Relaxed crystal structures

LuAgSe2 (P212121), relaxed in r2SCAN+D4:
{"group": "P2_12_12_1", "cell": {"a": 6.78, "b": 13.525, "c": 4.121}, "sites": [["Lu", "4a", 0.2889, 0.1286, 0.225], ["Ag", "4a", 0.2907, 0.3761, -0.0141], ["Se", "4a", 0.0835, 0.2258, 0.7237], ["Se", "4a", 0.4841, 0.0279, 0.7296]]}

AgHgOI (I212121), relaxed in r2SCAN+D4:
{"group": "I2_12_12_1", "cell": {"a": 5.582, "b": 6.244, "c": 11.442}, "sites": [["Ag", "4b", 0.25, 0.0836, 0], ["Hg", "4a", 0.544, 0, 0.25], ["O", "4c", 0, 0.25, 0.8655], ["I", "4c", 0, 0.25, 0.3718]]}

AgHgSI (P212121), relaxed in r2SCAN+D4:
{"group": "P2_12_12_1", "cell": {"a": 7.114, "b": 7.723, "c": 8.528}, "sites": [["Ag", "4a", 0.1055, 0.1716, 0.3934], ["Hg", "4a", 0.2495, 0.271, -0.0135], ["S", "4a", 0.0005, 0.3588, 0.1531], ["I", "4a", 0.0081, 0.3808, 0.6461]]}

LuAgOSe (P4/nmm), relaxed in r2SCAN+D4:
{"group": "P4/nmm", "origin": 2, "cell": {"a": 3.863, "c": 9.37}, "sites": [["Lu", "2c", 0.25, 0.25, 0.1134], ["Ag", "2b", 0.75, 0.25, 0.5], ["O", "2a", 0.75, 0.25, 0], ["Se", "2c", 0.25, 0.25, 0.7137]]}

LuAgOSe (P4bm), relaxed in r2SCAN+D4:
{"group": "P4bm", "cell": {"a": 5.438, "c": 9.482}, "sites": [["Ag", "4c", 0.1881, 0.6881, 0], ["Lu", "2a", 0, 0, 0.3954], ["Lu", "2b", 0.5, 0, 0.6213], ["O", "4c", 0.2495, 0.7495, 0.5103], ["Se", "2a", 0, 0, 0.7963], ["Se", "2b", 0.5, 0, 0.2294]]}

LuAgOTe (P4bm), relaxed in r2SCAN+D4:
{"group": "P4bm", "cell": {"a": 5.578, "c": 10.062}, "sites": [["Ag", "4c", 0.1923, 0.6923, 0], ["Lu", "2a", 0, 0, 0.4056], ["Lu", "2b", 0.5, 0, 0.6103], ["O", "4c", 0.2494, 0.7494, 0.5098], ["Te", "2a", 0, 0, 0.7942], ["Te", "2b", 0.5, 0, 0.229]]}

LuAgOSe (Pcca), relaxed in r2SCAN+D4:
{"group": "Pcca", "cell": {"a": 5.364, "b": 9.577, "c": 5.475}, "sites": [["Ag", "4d", 0.25, 0, 0.1137], ["Lu", "4c", 0, 0.3875, 0.25], ["O", "4e", 0.25, 0.5, 0.001], ["Se", "4c", 0, 0.7806, 0.25]]}

LaAgOSe (P4/nmm), relaxed in r2SCAN+D4:
{"group": "P4/nmm", "origin": 2, "cell": {"a": 4.116, "c": 9.353}, "sites": [["Ag", "2a", 0.75, 0.25, 0], ["La", "2c", 0.25, 0.25, 0.371], ["O", "2b", 0.75, 0.25, 0.5], ["Se", "2c", 0.25, 0.25, 0.8031]]}

LuAgOSe (Pmmn), relaxed in r2SCAN+D4:
{"group": "Pmmn", "origin": 1, "cell": {"a": 4.186, "b": 3.814, "c": 9.775}, "sites": [["Lu", "2a", 0, 0, 0.0977], ["Ag", "2a", 0, 0, 0.5272], ["O", "2b", 0, 0.5, 0.9749], ["Se", "2b", 0, 0.5, 0.3077]]}

Lu2Ag2OSe3 (P21), relaxed in r2SCAN+D4:
{"group": "P2_1", "cell": {"a": 9.085, "b": 3.83, "c": 10.064, "beta": 107.05}, "sites": [["O", "2a", 0.8867, 0.25, 0.9625], ["Lu", "2a", 0.0965, 0.25, 0.149], ["Lu", "2a", 0.6959, 0.2523, 1.0479], ["Se", "2a", 0.8645, 0.7514, 0.2253], ["Se", "2a", 0.2443, 0.7315, 0.3871], ["Se", "2a", 0.4351, 0.2543, 0.1467], ["Ag", "2a", 0.8663, 0.7198, 0.4813], ["Ag", "2a", 0.5204, 1.0461, 0.4062]]}

LuAgSe2 (I41md), relaxed in r2SCAN+D4:
{"group": "I4_1md", "cell": {"a": 5.572, "c": 12.071}, "sites": [["Lu", "4a", 0, 0, 0], ["Ag", "4a", 0, 0, 0.4706], ["Se", "4a", 0, 0, 0.2331], ["Se", "4a", 0, 0, 0.7698]]}

LuAgTeSe (P212121), relaxed in r2SCAN+D4:
{"group": "P2_12_12_1", "cell": {"a": 6.919, "b": 14.045, "c": 4.282}, "sites": [["Lu", "4a", 0.2797, 0.1376, 0.2289], ["Ag", "4a", 0.2958, 0.3688, 0.9684], ["Se", "4a", 0.0801, 0.2255, 0.7278], ["Te", "4a", 0.4958, 0.031, 0.7297]]}

LuAgSe2 (P-421m), relaxed in r2SCAN+D4:
{"group": "P-42_1m", "cell": {"a": 6.67, "c": 4.168}, "sites": [["Ag", "2a", 0, 0, 0], ["Lu", "2c", 0, 0.5, 0.2099], ["Se", "4e", 0.2987, 0.7987, 0.2839]]}
